Relaxed structures from a DFT study of these cases:
- Ta (Im-3m)
- pseudomorphic Ta on W(100)

They can include metastable forms and reference structures, such as a clean host or a free molecule. Learned potentials proposed many of the starting structures, and made any amorphous part.

Whole layers (TaW10, net moment 0.7 μB), relaxed in r2SCAN+rVV10 with the first 2 atoms held:
11
Lattice="3.1616 0 0 0 3.1616 0 0 0 36.2" pbc="T T F"
W 0 0 2
W 1.581 1.581 3.581
W 0 0 5.156
W 1.581 1.581 6.734
W 0 0 8.316
W 1.581 1.581 9.893
W 0 0 11.481
W 1.581 1.581 13.046
W 0 0 14.647
W 1.581 1.581 16.226
Ta 0 0 17.754

Whole layers (TaW10), relaxed in PBEsol with the first 2 atoms held:
11
Lattice="3.1545 0 0 0 3.1545 0 0 0 36.1185" pbc="T T F"
W 0 0 1.996
W 1.577 1.577 3.573
W 0 0 5.141
W 1.577 1.577 6.717
W 0 0 8.296
W 1.577 1.577 9.869
W 0 0 11.453
W 1.577 1.577 13.012
W 0 0 14.616
W 1.577 1.577 16.187
Ta 0 0 17.713

Whole layers (TaW10), relaxed in rev-vdW-DF2 with the first 2 atoms held:
11
Lattice="3.172 0 0 0 3.172 0 0 0 36.3191" pbc="T T F"
W 0 0 2.007
W 1.586 1.586 3.593
W 0 0 5.172
W 1.586 1.586 6.755
W 0 0 8.343
W 1.586 1.586 9.924
W 0 0 11.517
W 1.586 1.586 13.085
W 0 0 14.696
W 1.586 1.586 16.278
Ta 0 0 17.815

Whole layers (TaW10), relaxed in RPBE with the first 2 atoms held:
11
Lattice="3.1975 0 0 0 3.1975 0 0 0 36.6112" pbc="T T F"
W 0 0 2.023
W 1.599 1.599 3.621
W 0 0 5.215
W 1.599 1.599 6.811
W 0 0 8.411
W 1.599 1.599 10.005
W 0 0 11.611
W 1.599 1.599 13.192
W 0 0 14.813
W 1.599 1.599 16.41
Ta 0 0 17.958

Whole layers (Ta2W10, net moment 0.8 μB), relaxed in r2SCAN+rVV10 with the first 2 atoms held:
12
Lattice="3.1616 0 0 0 3.1616 0 0 0 36.2" pbc="T T F"
W 0 0 2
W 1.581 1.581 3.581
W 0 0 5.156
W 1.581 1.581 6.736
W 0 0 8.312
W 1.581 1.581 9.897
W 0 0 11.474
W 1.581 1.581 13.057
W 0 0 14.633
W 1.581 1.581 16.216
Ta 0 0 17.851
Ta 1.581 1.581 19.512

Whole layers (Ta2W10), relaxed in PBEsol with the first 2 atoms held:
12
Lattice="3.1545 0 0 0 3.1545 0 0 0 36.1185" pbc="T T F"
W 0 0 1.996
W 1.577 1.577 3.573
W 0 0 5.139
W 1.577 1.577 6.717
W 0 0 8.287
W 1.577 1.577 9.87
W 0 0 11.442
W 1.577 1.577 13.022
W 0 0 14.591
W 1.577 1.577 16.175
Ta 0 0 17.803
Ta 1.577 1.577 19.441

Whole layers (Ta2W10), relaxed in rev-vdW-DF2 with the first 2 atoms held:
12
Lattice="3.172 0 0 0 3.172 0 0 0 36.3191" pbc="T T F"
W 0 0 2.007
W 1.586 1.586 3.593
W 0 0 5.17
W 1.586 1.586 6.755
W 0 0 8.335
W 1.586 1.586 9.925
W 0 0 11.506
W 1.586 1.586 13.095
W 0 0 14.673
W 1.586 1.586 16.264
Ta 0 0 17.903
Ta 1.586 1.586 19.555

Whole layers (Ta2W10), relaxed in RPBE with the first 2 atoms held:
12
Lattice="3.1975 0 0 0 3.1975 0 0 0 36.6112" pbc="T T F"
W 0 0 2.023
W 1.599 1.599 3.621
W 0 0 5.214
W 1.599 1.599 6.811
W 0 0 8.404
W 1.599 1.599 10.006
W 0 0 11.601
W 1.599 1.599 13.201
W 0 0 14.796
W 1.599 1.599 16.396
Ta 0 0 18.056
Ta 1.599 1.599 19.737

Whole layers (Ta3W10, net moment 0.8 μB), relaxed in r2SCAN+rVV10 with the first 2 atoms held:
13
Lattice="3.1616 0 0 0 3.1616 0 0 0 36.2" pbc="T T F"
W 0 0 2
W 1.581 1.581 3.581
W 0 0 5.154
W 1.581 1.581 6.735
W 0 0 8.312
W 1.581 1.581 9.892
W 0 0 11.478
W 1.581 1.581 13.05
W 0 0 14.644
W 1.581 1.581 16.196
Ta 0 0 17.863
Ta 1.581 1.581 19.584
Ta 0 0 21.204

Whole layers (Ta3W10), relaxed in PBEsol with the first 2 atoms held:
13
Lattice="3.1545 0 0 0 3.1545 0 0 0 36.1185" pbc="T T F"
W 0 0 1.995
W 1.577 1.577 3.573
W 0 0 5.138
W 1.577 1.577 6.718
W 0 0 8.29
W 1.577 1.577 9.865
W 0 0 11.449
W 1.577 1.577 13.019
W 0 0 14.609
W 1.577 1.577 16.157
Ta 0 0 17.821
Ta 1.577 1.577 19.531
Ta 0 0 21.133

Whole layers (Ta3W10), relaxed in rev-vdW-DF2 with the first 2 atoms held:
13
Lattice="3.172 0 0 0 3.172 0 0 0 36.3191" pbc="T T F"
W 0 0 2.007
W 1.586 1.586 3.593
W 0 0 5.169
W 1.586 1.586 6.756
W 0 0 8.338
W 1.586 1.586 9.92
W 0 0 11.513
W 1.586 1.586 13.092
W 0 0 14.691
W 1.586 1.586 16.247
Ta 0 0 17.92
Ta 1.586 1.586 19.643
Ta 0 0 21.257

Whole layers (Ta3W10), relaxed in RPBE with the first 2 atoms held:
13
Lattice="3.1975 0 0 0 3.1975 0 0 0 36.6112" pbc="T T F"
W 0 0 2.023
W 1.599 1.599 3.621
W 0 0 5.212
W 1.599 1.599 6.811
W 0 0 8.405
W 1.599 1.599 10.001
W 0 0 11.605
W 1.599 1.599 13.196
W 0 0 14.808
W 1.599 1.599 16.379
Ta 0 0 18.068
Ta 1.599 1.599 19.82
Ta 0 0 21.461

Whole layers (TaW10, net moment 0.5 μB), relaxed in r2SCAN+rVV10 with the first 2 atoms held:
11
Lattice="3.1616 0 0 0 3.1616 0 0 0 36.2" pbc="T T F"
W 0 0 2
W 1.581 1.581 3.581
W 0 0 5.154
W 1.581 1.581 6.736
W 0 0 8.312
W 1.581 1.581 9.898
W 0 0 11.47
W 1.581 1.581 13.059
W 0 0 14.616
Ta 1.581 1.581 16.279
W 0 0 17.78

Whole layers (TaW10), relaxed in PBEsol with the first 2 atoms held:
11
Lattice="3.1545 0 0 0 3.1545 0 0 0 36.1185" pbc="T T F"
W 0 0 1.996
W 1.577 1.577 3.573
W 0 0 5.139
W 1.577 1.577 6.717
W 0 0 8.292
W 1.577 1.577 9.871
W 0 0 11.443
W 1.577 1.577 13.021
W 0 0 14.585
Ta 1.577 1.577 16.237
W 0 0 17.709

Whole layers (TaW10), relaxed in rev-vdW-DF2 with the first 2 atoms held:
11
Lattice="3.172 0 0 0 3.172 0 0 0 36.3191" pbc="T T F"
W 0 0 2.007
W 1.586 1.586 3.593
W 0 0 5.169
W 1.586 1.586 6.756
W 0 0 8.339
W 1.586 1.586 9.926
W 0 0 11.506
W 1.586 1.586 13.094
W 0 0 14.664
Ta 1.586 1.586 16.33
W 0 0 17.814

Whole layers (TaW10, net moment 0.7 μB), relaxed in RPBE with the first 2 atoms held:
11
Lattice="3.1975 0 0 0 3.1975 0 0 0 36.6112" pbc="T T F"
W 0 0 2.023
W 1.599 1.599 3.621
W 0 0 5.213
W 1.599 1.599 6.811
W 0 0 8.407
W 1.599 1.599 10.008
W 0 0 11.599
W 1.599 1.599 13.204
W 0 0 14.781
Ta 1.599 1.599 16.469
W 0 0 17.972
